Relaxed structures: La2GeCl2

Biaxial strain was applied to La2GeCl2 in the (0001) plane. Positive strain is tensile. Indices refer to the conventional cell of the ordered crystal (R-3m). The atoms and the rest of the lattice relaxed, so that the only stress is the imposed one.

La2GeCl2 (R-3m), relaxed in HSE06+D3 (VASP):
{"group": "R-3m", "cell": {"a": 4.356, "c": 28.492}, "sites": [["Cl", "6c", 0, 0, 0.2188], ["Ge", "3a", 0, 0, 0], ["La", "6c", 0, 0, 0.3935]]}

La2GeCl2 (R-3m), relaxed in rev-vdW-DF2 (VASP):
{"group": "R-3m", "cell": {"a": 4.352, "c": 27.768}, "sites": [["Cl", "6c", 0, 0, 0.2158], ["Ge", "3a", 0, 0, 0], ["La", "6c", 0, 0, 0.3953]]}

La2GeCl2 (R-3m), +0.8% biaxial strain in the (0001) plane, relaxed in HSE06+D3 (VASP):
{"group": "R-3m", "cell": {"a": 4.391, "c": 28.324}, "sites": [["Cl", "6c", 0, 0, 0.2191], ["Ge", "3a", 0, 0, 0], ["La", "6c", 0, 0, 0.3936]]}

La2GeCl2 (R-3m), +0.8% biaxial strain in the (0001) plane, relaxed in rev-vdW-DF2 (VASP):
{"group": "R-3m", "cell": {"a": 4.387, "c": 27.512}, "sites": [["Cl", "6c", 0, 0, 0.2159], ["Ge", "3a", 0, 0, 0], ["La", "6c", 0, 0, 0.3955]]}

La2GeCl2 (R-3m), +0.8% biaxial strain in the (0001) plane, relaxed in r2SCAN+D3(BJ) (VASP):
{"group": "R-3m", "cell": {"a": 4.395, "c": 27.625}, "sites": [["Cl", "6c", 0, 0, 0.2162], ["Ge", "3a", 0, 0, 0], ["La", "6c", 0, 0, 0.3952]]}

La2GeCl2 (R-3m), +1.6% biaxial strain in the (0001) plane, relaxed in HSE06+D3 (VASP):
{"group": "R-3m", "cell": {"a": 4.426, "c": 28.117}, "sites": [["Cl", "6c", 0, 0, 0.2192], ["Ge", "3a", 0, 0, 0], ["La", "6c", 0, 0, 0.3936]]}

La2GeCl2 (R-3m), +1.6% biaxial strain in the (0001) plane, relaxed in rev-vdW-DF2 (VASP):
{"group": "R-3m", "cell": {"a": 4.422, "c": 27.259}, "sites": [["Cl", "6c", 0, 0, 0.2159], ["Ge", "3a", 0, 0, 0], ["La", "6c", 0, 0, 0.3957]]}

La2GeCl2 (R-3m), +1.6% biaxial strain in the (0001) plane, relaxed in r2SCAN+D3(BJ) (VASP):
{"group": "R-3m", "cell": {"a": 4.43, "c": 27.386}, "sites": [["Cl", "6c", 0, 0, 0.2163], ["Ge", "3a", 0, 0, 0], ["La", "6c", 0, 0, 0.3953]]}

La2GeCl2 (R-3m), +2.4% biaxial strain in the (0001) plane, relaxed in HSE06+D3 (VASP):
{"group": "R-3m", "cell": {"a": 4.461, "c": 27.9}, "sites": [["Cl", "6c", 0, 0, 0.2193], ["Ge", "3a", 0, 0, 0], ["La", "6c", 0, 0, 0.3938]]}

La2GeCl2 (R-3m), +2.4% biaxial strain in the (0001) plane, relaxed in rev-vdW-DF2 (VASP):
{"group": "R-3m", "cell": {"a": 4.456, "c": 27.005}, "sites": [["Cl", "6c", 0, 0, 0.216], ["Ge", "3a", 0, 0, 0], ["La", "6c", 0, 0, 0.3959]]}

La2GeCl2 (R-3m), +2.4% biaxial strain in the (0001) plane, relaxed in r2SCAN+D3(BJ) (VASP):
{"group": "R-3m", "cell": {"a": 4.465, "c": 27.152}, "sites": [["Cl", "6c", 0, 0, 0.2164], ["Ge", "3a", 0, 0, 0], ["La", "6c", 0, 0, 0.3955]]}

La2GeCl2 (R-3m), +2.4% biaxial strain in the (0001) plane, other dimensions held, relaxed in HSE06+D3 (VASP):
{"group": "R-3m", "cell": {"a": 4.461, "c": 28.502}, "sites": [["Cl", "6c", 0, 0, 0.2213], ["Ge", "3a", 0, 0, 0], ["La", "6c", 0, 0, 0.3927]]}

La2GeCl2 (R-3m), +2.4% biaxial strain in the (0001) plane, other dimensions held, relaxed in rev-vdW-DF2 (VASP):
{"group": "R-3m", "cell": {"a": 4.456, "c": 27.767}, "sites": [["Cl", "6c", 0, 0, 0.2183], ["Ge", "3a", 0, 0, 0], ["La", "6c", 0, 0, 0.3945]]}

La2GeCl2 (R-3m), +2.4% biaxial strain in the (0001) plane, other dimensions held, relaxed in r2SCAN+D3(BJ) (VASP):
{"group": "R-3m", "cell": {"a": 4.465, "c": 27.848}, "sites": [["Cl", "6c", 0, 0, 0.2185], ["Ge", "3a", 0, 0, 0], ["La", "6c", 0, 0, 0.3942]]}
